Relaxed structures: Fm-3m Ag(111) on P2/c ZnWO4(010)

10 cells of Ag(111) on 3 of ZnWO4(010), with [1-21] along [001]; the film is strained by −1.7% and −3.2% in the plane and +2.1% along its normal. The learned potential PET-MAD placed the film on the substrate, for up to three pairs of terminations. DFT then relaxed up to 6 Å on each side of the interface, with the rest of the substrate held and the rest of the film rigid, and the same atoms of each slab alone.

The interface (Ag50O96W24Zn24), relaxed in r2SCAN+rVV10:
194
Lattice="0.0412 4.9081 0 -13.983 0 0 0 0 48" pbc="T T F"
O -10.501 2.785 7.329
O -5.84 2.785 7.329
O -1.179 2.785 7.329
O -12.753 4.588 7.329
O -8.092 4.588 7.329
O -3.431 4.588 7.329
Zn -9.318 1.235 7.864
Zn -4.657 1.235 7.864
Zn 0.004 1.235 7.864
W -11.628 3.686 8.374
W -6.967 3.686 8.374
W -2.306 3.686 8.374
O -10.622 0.275 8.901
O -5.961 0.275 8.901
O -1.3 0.275 8.901
O -12.67 2.187 8.901
O -8.009 2.187 8.901
O -3.348 2.187 8.901
O -10.617 2.75 10.08
O -5.956 2.75 10.08
O -1.295 2.75 10.08
O -12.632 4.616 10.078
O -7.971 4.616 10.078
O -3.31 4.616 10.078
W -11.643 1.228 10.55
W -6.982 1.228 10.55
W -2.321 1.228 10.55
Zn -9.292 3.682 11.294
Zn -4.631 3.682 11.294
Zn 0.03 3.682 11.294
O -10.453 0.475 11.648
O -5.792 0.475 11.648
O -1.131 0.475 11.648
O -12.837 1.979 11.646
O -8.176 1.979 11.646
O -3.515 1.979 11.646
O -10.431 2.93 13.024
O -5.77 2.93 13.024
O -1.109 2.93 13.024
O -12.812 4.432 13.024
O -8.151 4.432 13.024
O -3.49 4.432 13.024
Zn -9.312 1.227 13.343
Zn -4.651 1.227 13.343
Zn 0.01 1.227 13.343
W -11.622 3.681 14.134
W -6.961 3.681 14.134
W -2.3 3.681 14.134
O -10.636 0.316 14.575
O -5.975 0.316 14.575
O -1.314 0.316 14.575
O -12.649 2.138 14.575
O -7.988 2.138 14.575
O -3.327 2.138 14.575
O -10.615 2.77 15.774
O -5.954 2.77 15.774
O -1.293 2.77 15.774
O -12.628 4.592 15.774
O -7.967 4.592 15.774
O -3.306 4.592 15.774
W -11.642 1.227 16.214
W -6.981 1.227 16.214
W -2.32 1.227 16.214
Zn -9.291 3.681 17.006
Zn -4.63 3.681 17.006
Zn 0.031 3.681 17.006
O -10.452 0.476 17.325
O -5.791 0.476 17.325
O -1.13 0.476 17.325
O -12.833 1.978 17.325
O -8.171 1.978 17.325
O -3.511 1.978 17.325
O -10.431 2.93 18.712
O -5.77 2.93 18.712
O -1.109 2.93 18.712
O -12.812 4.432 18.712
O -8.151 4.432 18.712
O -3.49 4.432 18.712
Zn -9.312 1.227 19.032
Zn -4.651 1.227 19.032
Zn 0.01 1.227 19.032
W -11.622 3.681 19.823
W -6.961 3.681 19.823
W -2.3 3.681 19.823
O -10.636 0.316 20.264
O -5.975 0.316 20.264
O -1.314 0.316 20.264
O -12.649 2.138 20.264
O -7.988 2.138 20.264
O -3.327 2.138 20.264
O -10.615 2.77 21.462
O -5.954 2.77 21.462
O -1.293 2.77 21.462
O -12.628 4.592 21.462
O -7.967 4.592 21.462
O -3.306 4.592 21.462
W -11.642 1.227 21.903
W -6.981 1.227 21.903
W -2.32 1.227 21.903
Zn -9.291 3.681 22.695
Zn -4.63 3.681 22.695
Zn 0.031 3.681 22.695
O -10.452 0.476 23.014
O -5.791 0.476 23.014
O -1.13 0.476 23.014
O -12.833 1.978 23.014
O -8.171 1.978 23.014
O -3.511 1.978 23.014
O -10.441 2.918 24.398
O -5.763 2.941 24.403
O -1.11 2.938 24.415
O -12.816 4.421 24.411
O -8.144 4.441 24.396
O -3.479 4.44 24.411
Zn -9.313 1.226 24.725
Zn -4.636 1.236 24.722
Zn 0.006 1.226 24.72
W -11.63 3.658 25.51
W -6.95 3.7 25.502
W -2.292 3.696 25.524
O -10.636 0.281 25.943
O -5.974 0.336 25.946
O -7.982 2.165 25.941
O -1.315 0.332 25.956
O -12.644 2.112 25.955
O -3.321 2.159 25.953
O -10.595 2.731 27.144
O -7.979 4.626 27.142
O -5.931 2.788 27.161
O -1.264 2.787 27.181
O -12.649 4.568 27.176
O -3.327 4.616 27.17
W -11.637 1.191 27.595
W -2.319 1.25 27.598
W -6.98 1.255 27.591
Zn -9.288 3.679 28.267
Zn -13.946 3.681 28.445
Zn -4.631 3.705 28.376
O -10.472 0.37 28.685
O -5.856 0.442 28.712
O -1.185 0.445 28.715
O -12.745 1.999 28.731
O -8.133 2.078 28.688
O -3.47 2.064 28.7
Ag -12.951 0.061 31.089
Ag -10.138 0.07 31.109
Ag -7.343 0.072 31.135
Ag -4.543 0.067 31.093
Ag -1.748 0.075 31.112
Ag -11.52 2.542 31.102
Ag -8.719 2.543 31.095
Ag -3.131 2.549 31.094
Ag -5.912 2.553 31.106
Ag -0.334 2.56 31.078
Ag -12.916 1.712 33.477
Ag -10.121 1.719 33.472
Ag -7.316 1.72 33.484
Ag -4.519 1.715 33.482
Ag -1.725 1.717 33.466
Ag -11.498 4.178 33.496
Ag -8.7 4.175 33.493
Ag -5.899 4.177 33.514
Ag -3.102 4.175 33.489
Ag -0.308 4.173 33.506
Ag -11.506 0.9 35.88
Ag -8.71 0.9 35.88
Ag -5.913 0.9 35.88
Ag -3.116 0.9 35.88
Ag -0.32 0.9 35.88
Ag -12.884 3.354 35.88
Ag -10.087 3.354 35.88
Ag -7.291 3.354 35.88
Ag -4.494 3.354 35.88
Ag -1.698 3.354 35.88
Ag -12.907 0.073 38.278
Ag -10.111 0.073 38.278
Ag -7.314 0.073 38.278
Ag -4.517 0.073 38.278
Ag -1.721 0.073 38.278
Ag -11.488 2.527 38.278
Ag -8.692 2.527 38.278
Ag -5.895 2.527 38.278
Ag -3.098 2.527 38.278
Ag -0.302 2.527 38.278
Ag -12.891 1.708 40.691
Ag -10.095 1.708 40.691
Ag -7.298 1.708 40.691
Ag -4.502 1.708 40.691
Ag -1.705 1.708 40.691
Ag -11.472 4.163 40.691
Ag -8.676 4.163 40.691
Ag -5.879 4.163 40.691
Ag -3.083 4.163 40.691
Ag -0.286 4.163 40.691

The strained slab of Fm-3m Ag(111) alone (Ag50), relaxed in r2SCAN+rVV10:
50
Lattice="0.0412 4.9081 0 -13.983 0 0 0 0 23.04" pbc="T T F"
Ag -12.924 0.115 6.709
Ag -10.129 0.116 6.709
Ag -7.332 0.114 6.708
Ag -4.535 0.114 6.706
Ag -1.738 0.113 6.712
Ag -11.506 2.569 6.71
Ag -8.709 2.569 6.709
Ag -5.914 2.568 6.707
Ag -3.119 2.567 6.716
Ag -0.32 2.568 6.711
Ag -12.898 1.734 9.129
Ag -10.101 1.733 9.13
Ag -7.304 1.732 9.128
Ag -4.507 1.733 9.127
Ag -1.71 1.734 9.132
Ag -11.479 4.188 9.128
Ag -8.681 4.186 9.128
Ag -5.884 4.186 9.127
Ag -3.089 4.188 9.129
Ag -0.292 4.188 9.13
Ag -11.494 0.893 11.523
Ag -8.697 0.893 11.523
Ag -5.9 0.893 11.523
Ag -3.104 0.893 11.523
Ag -0.307 0.893 11.523
Ag -12.871 3.347 11.523
Ag -10.075 3.347 11.523
Ag -7.278 3.347 11.523
Ag -4.481 3.347 11.523
Ag -1.685 3.347 11.523
Ag -12.894 0.066 13.922
Ag -10.098 0.066 13.922
Ag -7.301 0.066 13.922
Ag -4.505 0.066 13.922
Ag -1.708 0.066 13.922
Ag -11.475 2.52 13.922
Ag -8.679 2.52 13.922
Ag -5.882 2.52 13.922
Ag -3.086 2.52 13.922
Ag -0.289 2.52 13.922
Ag -12.879 1.701 16.334
Ag -10.082 1.701 16.334
Ag -7.285 1.701 16.334
Ag -4.489 1.701 16.334
Ag -1.692 1.701 16.334
Ag -11.46 4.155 16.334
Ag -8.663 4.155 16.334
Ag -5.866 4.155 16.334
Ag -3.07 4.155 16.334
Ag -0.273 4.155 16.334
